Relaxed structures from a DFT study of these cases:
- interstitial B in NbSi2 (P6222)
- off-center B on Nb's site in NbSi2 (P6222)
- B on Si's site in NbSi2 (P6222)

They can include metastable forms and reference structures, such as a clean host or a free molecule. Learned potentials proposed many of the starting structures, and made any amorphous part.

A periodic cell (BNb81Si162), relaxed in r2SCAN:
244
Lattice="14.3803 0 0 -7.1902 12.4537 0 0 0 19.755" pbc="T T T"
B 0 0 0
Si 5.938 0.659 1.098
Si 10.725 0.659 1.101
Nb -1.17 2.055 1.097
Nb 3.608 2.083 1.103
Nb 8.387 2.074 1.099
Si 1.263 3.523 1.094
Si 6.051 3.492 1.099
Si 10.854 3.487 1.1
Si -1.256 4.808 1.104
Si 3.545 4.816 1.1
Si 8.332 4.807 1.098
Nb -3.595 6.227 1.095
Nb 1.199 6.228 1.097
Nb 5.991 6.225 1.097
Si -1.142 7.647 1.098
Si 3.645 7.637 1.1
Si 8.446 7.646 1.104
Si 5.928 8.93 1.094
Si -3.664 8.967 1.1
Si 1.139 8.962 1.099
Nb -1.196 10.38 1.099
Nb 3.582 10.37 1.103
Nb 8.36 10.399 1.097
Si -3.535 11.794 1.101
Si 1.252 11.794 1.098
Si 1.275 0.893 1.282
Si 5.915 11.56 1.282
Nb 7.19 0 3.291
Nb 11.974 0.017 3.325
Si -0.028 1.331 3.338
Si 4.794 1.312 3.297
Si 9.582 1.321 3.296
Si 7.19 2.834 3.293
Si 11.989 2.838 3.289
Si 2.408 2.855 3.312
Nb 9.59 4.149 3.291
Nb -0.001 4.154 3.295
Nb 4.794 4.153 3.296
Si -2.397 5.471 3.294
Si 2.396 5.475 3.295
Si 7.191 5.467 3.292
Si -0.001 6.987 3.292
Si 4.795 6.978 3.295
Si 9.588 6.983 3.294
Nb -2.4 8.305 3.291
Nb 2.397 8.301 3.296
Nb 7.191 8.3 3.295
Si -4.798 9.615 3.289
Si 0.001 9.62 3.293
Si 4.782 9.599 3.312
Si -2.392 11.133 3.296
Si 2.396 11.141 3.297
Si 7.219 11.123 3.338
Nb -4.784 12.437 3.325
Si 3.663 0.663 5.5
Si 8.444 0.66 5.489
Si 13.238 0.651 5.516
Nb 1.201 2.076 5.493
Nb 5.994 2.077 5.489
Nb 10.788 2.075 5.487
Si -1.257 3.495 5.492
Si 3.545 3.495 5.497
Si 8.332 3.493 5.487
Si 1.257 4.811 5.491
Si 6.051 4.811 5.49
Si 10.843 4.81 5.487
Nb -1.197 6.225 5.487
Nb 3.595 6.227 5.49
Nb 8.387 6.229 5.487
Si -3.653 7.644 5.487
Si 1.139 7.643 5.49
Si 5.933 7.643 5.491
Si -1.142 8.96 5.487
Si 3.645 8.959 5.497
Si 8.447 8.959 5.492
Nb -3.597 10.379 5.487
Nb 1.196 10.377 5.489
Nb 5.989 10.378 5.493
Si -6.048 11.802 5.516
Si -1.254 11.794 5.489
Si 3.527 11.791 5.5
Si 1.142 0.663 7.692
Si 5.935 0.659 7.684
Si 10.727 0.661 7.685
Nb -1.199 2.077 7.687
Nb 3.596 2.077 7.687
Nb 8.389 2.076 7.683
Si 1.256 3.495 7.685
Si 6.05 3.493 7.684
Si 10.843 3.493 7.682
Si -1.256 4.812 7.683
Si 3.537 4.812 7.686
Si 8.331 4.81 7.682
Nb -3.595 6.227 7.682
Nb 1.198 6.228 7.684
Nb 5.992 6.226 7.684
Si -1.141 7.643 7.682
Si 3.653 7.642 7.686
Si 8.446 7.642 7.683
Si -3.652 8.961 7.682
Si 1.14 8.961 7.684
Si 5.934 8.959 7.685
Nb -5.992 10.376 7.687
Nb -1.199 10.377 7.683
Nb 3.594 10.377 7.687
Si -3.537 11.793 7.685
Si 1.255 11.795 7.684
Si 6.048 11.79 7.692
Nb 2.399 0 9.877
Nb 7.19 0 9.877
Nb 11.982 0 9.877
Si 0 1.319 9.877
Si 4.795 1.317 9.878
Si 9.585 1.317 9.877
Si 2.397 2.837 9.878
Si 7.19 2.834 9.877
Si 11.983 2.837 9.877
Nb 0 4.153 9.877
Nb 4.794 4.151 9.878
Nb 9.587 4.151 9.877
Si -2.397 5.47 9.876
Si 2.397 5.47 9.879
Si 7.19 5.467 9.877
Si 0 6.986 9.877
Si 4.793 6.984 9.879
Si 9.587 6.984 9.876
Nb -2.396 8.302 9.877
Nb 2.396 8.302 9.878
Nb 7.19 8.3 9.877
Si -4.793 9.617 9.877
Si 0 9.62 9.877
Si 4.793 9.617 9.878
Si -2.395 11.137 9.877
Si 2.395 11.137 9.878
Si 7.19 11.135 9.877
Si 3.653 0.661 12.07
Si 8.445 0.659 12.071
Si 13.238 0.663 12.063
Nb 1.199 2.077 12.068
Nb 5.991 2.076 12.072
Nb 10.784 2.077 12.068
Si -1.256 3.495 12.07
Si 3.538 3.493 12.073
Si 8.33 3.493 12.071
Si 1.256 4.812 12.072
Si 6.049 4.81 12.073
Si 10.843 4.812 12.069
Nb -1.198 6.228 12.071
Nb 3.595 6.227 12.073
Nb 8.389 6.226 12.071
Si -3.653 7.642 12.069
Si 1.141 7.643 12.073
Si 5.934 7.642 12.072
Si -1.14 8.961 12.071
Si 3.652 8.961 12.073
Si 8.446 8.959 12.07
Nb -3.594 10.377 12.068
Nb 1.199 10.377 12.072
Nb 5.992 10.376 12.068
Si -6.048 11.79 12.063
Si -1.255 11.795 12.071
Si 3.537 11.793 12.07
Si 1.142 0.651 14.239
Si 6.048 11.802 14.239
Si 5.936 0.66 14.266
Si 10.718 0.663 14.255
Nb 3.593 2.075 14.268
Nb 8.386 2.077 14.266
Nb 13.179 2.076 14.262
Si 1.257 3.495 14.263
Si 6.048 3.493 14.268
Si 10.836 3.495 14.258
Si -1.257 4.811 14.264
Si 3.537 4.81 14.268
Si 8.329 4.811 14.265
Nb -3.595 6.227 14.265
Nb 1.197 6.225 14.268
Nb 5.993 6.229 14.268
Si -1.139 7.643 14.265
Si 3.653 7.644 14.268
Si 8.447 7.643 14.264
Si -3.645 8.959 14.258
Si 1.142 8.96 14.268
Si 5.933 8.959 14.263
Nb -5.989 10.378 14.262
Nb -1.196 10.377 14.266
Nb 3.597 10.379 14.268
Si -3.527 11.791 14.255
Si 1.254 11.794 14.266
Nb 2.406 0.017 16.43
Si 0.028 1.331 16.417
Si 11.972 2.855 16.443
Si -4.782 9.599 16.443
Si 7.162 11.123 16.417
Nb 4.784 12.437 16.43
Nb 7.19 0 16.464
Si 4.798 1.321 16.459
Si 9.586 1.312 16.458
Si 2.392 2.838 16.466
Si 7.191 2.834 16.462
Nb 4.79 4.149 16.464
Nb 0.001 4.154 16.46
Nb 9.587 4.153 16.459
Si -2.396 5.475 16.46
Si 2.397 5.471 16.461
Si 7.189 5.467 16.463
Si 0.001 6.987 16.463
Si 4.793 6.983 16.461
Si 9.586 6.978 16.46
Nb -2.397 8.301 16.459
Nb 2.4 8.305 16.464
Nb 7.189 8.3 16.46
Si -0.001 9.62 16.462
Si 4.798 9.615 16.466
Si -2.396 11.141 16.458
Si 2.392 11.133 16.459
Si 13.105 0.893 18.473
Si -5.915 11.56 18.473
Si 3.656 0.659 18.654
Si 8.442 0.659 18.657
Nb 1.17 2.055 18.658
Nb 5.994 2.074 18.656
Nb 10.772 2.083 18.652
Si -1.263 3.523 18.661
Si 3.526 3.487 18.655
Si 8.329 3.492 18.656
Si 1.256 4.808 18.651
Si 6.048 4.807 18.657
Si 10.835 4.816 18.655
Nb -1.199 6.228 18.658
Nb 3.595 6.227 18.66
Nb 8.39 6.225 18.658
Si -3.645 7.637 18.655
Si 1.142 7.647 18.657
Si 5.934 7.646 18.651
Si 8.453 8.93 18.661
Si -1.139 8.962 18.656
Si 3.664 8.967 18.655
Nb -3.582 10.37 18.652
Nb 1.196 10.38 18.656
Nb 6.021 10.399 18.658
Si -1.252 11.794 18.657
Si 3.535 11.794 18.654

A periodic cell (BNb80Si162), relaxed in r2SCAN:
243
Lattice="14.3803 0 0 -7.1902 12.4537 0 0 0 19.755" pbc="T T T"
Si 10.417 0.479 1.097
Si 1.135 0.714 1.078
Si 5.908 0.654 1.101
B 12.128 1.467 1.097
Nb 3.601 2.079 1.101
Nb 8.334 2.051 1.097
Si 1.248 3.488 1.097
Si 6.033 3.491 1.096
Si 10.889 3.456 1.099
Si -1.211 4.778 1.117
Si 3.526 4.803 1.097
Si 8.333 4.788 1.098
Nb 1.204 6.23 1.094
Nb 5.996 6.229 1.097
Nb 10.801 6.19 1.097
Si -1.15 7.613 1.103
Si 3.643 7.631 1.099
Si 8.446 7.644 1.097
Si 1.124 8.94 1.094
Si -3.663 8.955 1.097
Si 5.916 8.973 1.097
Nb 3.547 10.343 1.098
Nb -1.235 10.357 1.097
Nb 8.365 10.41 1.098
Si 1.116 11.714 1.097
Si -3.569 11.803 1.092
Si 6.041 11.854 1.096
Si 12.131 2.735 3.13
Nb 11.95 0.056 3.219
Nb 2.38 0.023 3.286
Si 4.782 1.325 3.299
Si 9.53 1.332 3.308
Si -0.021 1.444 3.255
Si 2.394 2.844 3.291
Si 7.181 2.837 3.297
Nb 9.613 4.13 3.278
Nb 0.017 4.159 3.322
Nb 4.797 4.159 3.294
Si -2.382 5.479 3.298
Si 2.402 5.472 3.289
Si 7.201 5.462 3.289
Si -0.001 6.983 3.294
Si 4.795 6.988 3.291
Si 9.586 6.979 3.291
Nb -2.405 8.303 3.292
Nb 2.391 8.305 3.292
Nb 7.186 8.312 3.286
Si -4.802 9.632 3.292
Si -0.017 9.614 3.296
Si 4.789 9.622 3.283
Si -2.418 11.144 3.293
Si 2.367 11.137 3.287
Si 7.161 11.168 3.291
Nb -0.028 12.448 3.303
Si 3.642 0.663 5.489
Si 8.44 0.656 5.489
Si 13.243 0.667 5.46
Nb 1.204 2.079 5.495
Nb 5.989 2.077 5.49
Nb 10.797 2.08 5.451
Si -1.254 3.495 5.49
Si 3.541 3.496 5.49
Si 8.337 3.495 5.479
Si 1.262 4.814 5.497
Si 6.051 4.813 5.488
Si 10.857 4.797 5.473
Nb -1.198 6.232 5.494
Nb 3.597 6.232 5.488
Nb 8.394 6.223 5.482
Si -3.656 7.647 5.486
Si 1.142 7.647 5.49
Si 5.936 7.65 5.484
Si -1.147 8.961 5.489
Si 3.651 8.966 5.483
Si 8.437 8.965 5.482
Nb -3.607 10.383 5.489
Nb 1.195 10.379 5.487
Nb 5.989 10.385 5.48
Si -6.059 11.809 5.482
Si -1.268 11.795 5.494
Si 3.544 11.802 5.463
Si 1.138 0.66 7.684
Si 5.934 0.66 7.684
Si 10.729 0.666 7.664
Nb -1.198 2.074 7.684
Nb 3.597 2.078 7.686
Nb 8.39 2.077 7.676
Si 1.258 3.494 7.685
Si 6.052 3.496 7.683
Si 10.842 3.486 7.67
Si -1.253 4.803 7.678
Si 3.54 4.812 7.683
Si 8.334 4.81 7.68
Nb -3.594 6.226 7.675
Nb 1.199 6.23 7.685
Nb 5.994 6.232 7.681
Si -1.141 7.647 7.685
Si 3.654 7.649 7.682
Si 8.444 7.644 7.68
Si -3.654 8.963 7.683
Si 1.141 8.964 7.683
Si 5.935 8.967 7.68
Nb -5.994 10.381 7.676
Nb -1.2 10.379 7.685
Nb 3.595 10.386 7.676
Si -3.54 11.797 7.683
Si 1.258 11.796 7.684
Si 6.046 11.803 7.673
Nb 2.396 0.001 9.878
Nb 7.191 0.001 9.878
Nb 11.982 0.003 9.873
Si -0.001 1.318 9.878
Si 4.794 1.318 9.879
Si 9.59 1.318 9.873
Si 2.398 2.835 9.878
Si 7.194 2.834 9.877
Si 11.981 2.834 9.876
Nb 0 4.152 9.877
Nb 4.796 4.153 9.878
Nb 9.589 4.151 9.875
Si -2.397 5.468 9.875
Si 2.399 5.47 9.878
Si 7.193 5.469 9.876
Si 0 6.986 9.878
Si 4.795 6.988 9.877
Si 9.587 6.984 9.875
Nb -2.398 8.303 9.877
Nb 2.398 8.305 9.878
Nb 7.19 8.304 9.877
Si -4.796 9.621 9.876
Si 0.001 9.621 9.877
Si 4.794 9.624 9.875
Si -2.398 11.138 9.878
Si 2.399 11.138 9.877
Si 7.187 11.137 9.875
Si 3.653 0.658 12.072
Si 8.449 0.66 12.073
Si 13.239 0.657 12.074
Nb 1.199 2.076 12.073
Nb 5.994 2.076 12.072
Nb 10.787 2.073 12.077
Si -1.256 3.492 12.072
Si 3.54 3.494 12.072
Si 8.335 3.491 12.075
Si 1.257 4.81 12.072
Si 6.053 4.809 12.073
Si 10.842 4.807 12.075
Nb -1.199 6.226 12.072
Nb 3.597 6.228 12.072
Nb 8.39 6.226 12.073
Si -3.652 7.641 12.074
Si 1.142 7.644 12.071
Si 5.936 7.646 12.074
Si -1.14 8.96 12.072
Si 3.655 8.964 12.073
Si 8.445 8.962 12.075
Nb -3.596 10.377 12.073
Nb 1.2 10.378 12.072
Nb 5.993 10.38 12.075
Si -6.05 11.795 12.075
Si -1.255 11.795 12.073
Si 3.54 11.797 12.077
Si 1.136 0.664 14.272
Si 5.937 0.657 14.267
Si 10.735 0.656 14.286
Nb -1.199 2.076 14.266
Nb 3.599 2.075 14.265
Nb 8.395 2.072 14.274
Si 1.258 3.494 14.265
Si 6.054 3.491 14.268
Si 10.848 3.486 14.277
Si -1.256 4.806 14.266
Si 3.541 4.811 14.267
Si 8.336 4.807 14.27
Nb -3.594 6.224 14.274
Nb 1.201 6.227 14.264
Nb 5.997 6.226 14.269
Si -1.14 7.64 14.267
Si 3.656 7.644 14.267
Si 8.446 7.642 14.27
Si -3.651 8.959 14.267
Si 1.142 8.96 14.266
Si 5.936 8.963 14.27
Nb -5.992 10.38 14.275
Nb -1.198 10.377 14.265
Nb 3.597 10.379 14.274
Si -3.535 11.793 14.265
Si 1.258 11.797 14.266
Si 6.043 11.798 14.28
Nb 11.993 0.008 16.499
Si 0.002 1.318 16.46
Si 4.796 1.317 16.46
Si 9.596 1.32 16.487
Si 2.403 2.837 16.453
Si 7.194 2.83 16.467
Si 11.993 2.833 16.49
Nb 9.591 4.145 16.47
Nb 0.006 4.154 16.455
Nb 4.799 4.15 16.462
Si -2.389 5.454 16.468
Si 2.402 5.47 16.46
Si 7.196 5.467 16.466
Si -0.001 6.974 16.461
Si 4.797 6.985 16.462
Si 9.585 6.975 16.468
Nb -2.399 8.29 16.461
Nb 2.397 8.299 16.46
Nb 7.19 8.309 16.468
Si -4.792 9.615 16.464
Si -0.006 9.609 16.456
Si 4.799 9.624 16.471
Si -2.4 11.131 16.461
Si 2.392 11.133 16.461
Si 7.186 11.155 16.477
Nb -4.789 12.452 16.456
Nb -0.001 12.451 16.463
Nb 1.213 2.087 18.628
Nb 1.179 10.357 18.647
Si 3.522 11.739 18.642
Si 8.432 0.633 18.663
Si 3.65 0.658 18.656
Nb 10.817 2.018 18.731
Nb 5.991 2.07 18.658
Si -1.157 3.411 18.695
Si 3.543 3.495 18.661
Si 8.331 3.487 18.667
Si 1.264 4.803 18.658
Si 6.052 4.81 18.659
Si 10.856 4.769 18.659
Nb -1.186 6.201 18.664
Nb 3.604 6.226 18.656
Nb 8.395 6.218 18.664
Si -3.646 7.63 18.658
Si 1.142 7.631 18.651
Si 5.933 7.656 18.661
Si -1.145 8.939 18.657
Si 3.651 8.952 18.653
Si 8.44 8.964 18.659
Nb -3.599 10.371 18.658
Nb 5.986 10.411 18.672
Si -6.033 11.802 18.652
Si -1.27 11.783 18.654
Si 13.228 0.836 18.82

A periodic cell (BNb81Si161), relaxed in r2SCAN:
243
Lattice="14.3803 0 0 -7.1902 12.4537 0 0 0 19.755" pbc="T T T"
Si 1.139 0.659 1.101
Si 5.924 0.666 1.109
Si 10.727 0.658 1.098
Nb 8.39 2.075 1.099
Nb 13.181 2.074 1.099
Si 6.05 3.49 1.097
Si 10.846 3.493 1.098
Si -1.241 4.806 1.106
Si 3.539 4.812 1.097
Si 8.332 4.81 1.099
Nb -3.591 6.226 1.1
Nb 1.202 6.222 1.109
Nb 5.993 6.226 1.097
Si -1.137 7.64 1.103
Si 3.649 7.637 1.101
Si 8.447 7.643 1.098
Si -3.652 8.962 1.1
Si 1.141 8.959 1.099
Si 5.934 8.96 1.097
Nb -5.991 10.377 1.098
Nb -1.202 10.379 1.101
Nb 3.594 10.376 1.099
Si -3.54 11.798 1.105
Si 1.253 11.795 1.099
Si 6.05 11.794 1.099
Nb 3.577 2.09 1.156
Si 1.315 3.455 1.203
Nb 2.397 0.039 3.292
Nb 7.189 -0.001 3.294
Nb 11.985 -0.001 3.291
Si 0.022 1.339 3.274
Si 4.772 1.339 3.311
Si 9.587 1.316 3.292
Si 7.189 2.831 3.292
Si 11.985 2.831 3.293
B 2.397 2.851 3.292
Nb 0.009 4.13 3.306
Nb 4.784 4.13 3.279
Nb 9.587 4.15 3.292
Si 2.397 5.351 3.292
Si -2.391 5.462 3.292
Si 7.185 5.462 3.293
Si 0.006 6.976 3.297
Si 4.787 6.976 3.288
Si 9.587 6.985 3.292
Nb -2.396 8.303 3.293
Nb 2.397 8.296 3.292
Nb 7.19 8.303 3.292
Si -4.793 9.623 3.292
Si 0.001 9.617 3.293
Si 4.793 9.617 3.292
Si -2.402 11.145 3.295
Si 2.397 11.135 3.292
Si 7.196 11.145 3.29
Nb 1.216 2.09 5.429
Si 3.478 3.455 5.382
Si 3.655 0.659 5.484
Si 8.446 0.658 5.487
Si 13.249 0.666 5.476
Nb 5.993 2.074 5.486
Nb 10.784 2.075 5.486
Si -1.256 3.49 5.488
Si 8.328 3.493 5.487
Si 1.254 4.812 5.488
Si 6.034 4.806 5.479
Si 10.842 4.81 5.486
Nb -1.2 6.226 5.488
Nb 3.592 6.222 5.476
Nb 8.385 6.226 5.485
Si -3.654 7.643 5.487
Si 1.144 7.637 5.484
Si 5.931 7.64 5.482
Si -1.141 8.96 5.488
Si 3.653 8.959 5.486
Si 8.446 8.962 5.485
Nb -3.596 10.377 5.487
Nb 1.199 10.376 5.486
Nb 5.995 10.379 5.484
Si -6.046 11.798 5.48
Si -1.257 11.794 5.486
Si 3.541 11.795 5.486
Si 1.147 0.672 7.661
Si 5.936 0.659 7.681
Si 10.729 0.658 7.68
Nb -1.199 2.076 7.679
Nb 3.595 2.081 7.666
Nb 8.389 2.075 7.681
Si 1.254 3.484 7.666
Si 6.043 3.493 7.675
Si 10.841 3.493 7.681
Si -1.256 4.809 7.681
Si 3.539 4.792 7.654
Si 8.328 4.809 7.68
Nb -3.596 6.227 7.682
Nb 1.197 6.224 7.681
Nb 5.99 6.225 7.678
Si -1.141 7.643 7.682
Si 3.65 7.638 7.678
Si 8.445 7.644 7.68
Si -3.653 8.962 7.681
Si 1.141 8.959 7.681
Si 5.934 8.96 7.679
Nb -5.991 10.383 7.678
Nb -1.198 10.378 7.682
Nb 3.595 10.377 7.681
Si -3.537 11.799 7.678
Si 1.256 11.794 7.682
Si 6.051 11.799 7.676
Nb 2.396 0.002 9.871
Nb 7.189 0 9.876
Nb 11.984 0 9.875
Si 0.002 1.317 9.873
Si 4.791 1.321 9.871
Si 9.587 1.317 9.877
Si 2.398 2.833 9.87
Si 7.188 2.835 9.874
Si 11.985 2.834 9.876
Nb 0.001 4.15 9.873
Nb 4.792 4.151 9.873
Nb 9.586 4.151 9.876
Si -2.396 5.468 9.877
Si 2.402 5.465 9.867
Si 7.189 5.47 9.875
Si 0.001 6.984 9.878
Si 4.793 6.983 9.873
Si 9.586 6.986 9.877
Nb -2.397 8.303 9.877
Nb 2.397 8.301 9.876
Nb 7.19 8.304 9.876
Si -4.794 9.622 9.875
Si 0 9.62 9.877
Si 4.794 9.619 9.875
Si -2.398 11.138 9.877
Si 2.397 11.136 9.877
Si 7.19 11.138 9.874
Si 3.652 0.659 12.07
Si 8.445 0.659 12.072
Si 13.24 0.66 12.071
Nb 1.199 2.076 12.071
Nb 5.991 2.076 12.071
Nb 10.785 2.076 12.072
Si -1.254 3.492 12.071
Si 3.537 3.492 12.071
Si 8.33 3.492 12.072
Si 1.257 4.811 12.069
Si 6.048 4.81 12.071
Si 10.843 4.81 12.072
Nb -1.198 6.227 12.073
Nb 3.595 6.226 12.07
Nb 8.388 6.227 12.072
Si -3.653 7.644 12.073
Si 1.142 7.643 12.072
Si 5.934 7.643 12.071
Si -1.141 8.961 12.073
Si 3.653 8.961 12.072
Si 8.446 8.962 12.072
Nb -3.595 10.379 12.072
Nb 1.198 10.378 12.073
Nb 5.992 10.379 12.071
Si -6.048 11.796 12.071
Si -1.257 11.796 12.073
Si 3.538 11.795 12.072
Si 1.142 0.659 14.27
Si 5.933 0.66 14.269
Si 10.728 0.659 14.268
Nb -1.197 2.076 14.269
Nb 3.594 2.076 14.269
Nb 8.388 2.076 14.268
Si 1.256 3.492 14.269
Si 6.048 3.492 14.269
Si 10.844 3.492 14.268
Si -1.254 4.81 14.269
Si 3.536 4.811 14.271
Si 8.331 4.81 14.268
Nb -3.595 6.227 14.268
Nb 1.199 6.226 14.27
Nb 5.992 6.227 14.267
Si -1.14 7.643 14.269
Si 3.652 7.643 14.268
Si 8.446 7.644 14.267
Si -3.652 8.962 14.268
Si 1.141 8.961 14.268
Si 5.934 8.961 14.267
Nb -5.991 10.379 14.268
Nb -1.199 10.379 14.269
Nb 3.595 10.378 14.267
Si -3.539 11.796 14.269
Si 1.255 11.795 14.268
Si 6.05 11.796 14.267
Nb 2.398 0.002 16.469
Nb 7.189 0 16.465
Nb 11.984 0 16.464
Si 0.003 1.321 16.469
Si 4.792 1.317 16.467
Si 9.587 1.317 16.463
Si 2.396 2.833 16.47
Si 7.189 2.834 16.464
Si 11.986 2.835 16.466
Nb 4.792 4.15 16.467
Nb 0.001 4.151 16.467
Nb 9.587 4.151 16.464
Si -2.395 5.47 16.465
Si 2.391 5.465 16.473
Si 7.19 5.468 16.463
Si 0 6.983 16.467
Si 4.793 6.984 16.462
Si 9.587 6.986 16.463
Nb -2.397 8.304 16.464
Nb 2.397 8.301 16.464
Nb 7.19 8.303 16.463
Si -4.793 9.622 16.465
Si 0 9.619 16.465
Si 4.793 9.62 16.463
Si -2.397 11.138 16.466
Si 2.396 11.136 16.463
Si 7.191 11.138 16.463
Si 3.647 0.672 18.679
Si 8.444 0.658 18.66
Si 13.238 0.659 18.659
Nb 1.198 2.081 18.674
Nb 5.992 2.076 18.661
Nb 10.785 2.075 18.658
Si -1.249 3.493 18.665
Si 3.54 3.484 18.674
Si 8.333 3.493 18.659
Si 1.254 4.792 18.686
Si 6.05 4.809 18.659
Si 10.846 4.809 18.66
Nb -1.196 6.225 18.662
Nb 3.597 6.224 18.659
Nb 8.39 6.227 18.658
Si -3.652 7.644 18.66
Si 1.143 7.638 18.662
Si 5.934 7.643 18.658
Si -1.14 8.96 18.661
Si 3.653 8.959 18.659
Si 8.446 8.962 18.659
Nb -3.596 10.383 18.662
Nb 1.199 10.377 18.659
Nb 5.991 10.378 18.658
Si -6.049 11.799 18.662
Si -1.257 11.799 18.664
Si 3.537 11.794 18.658
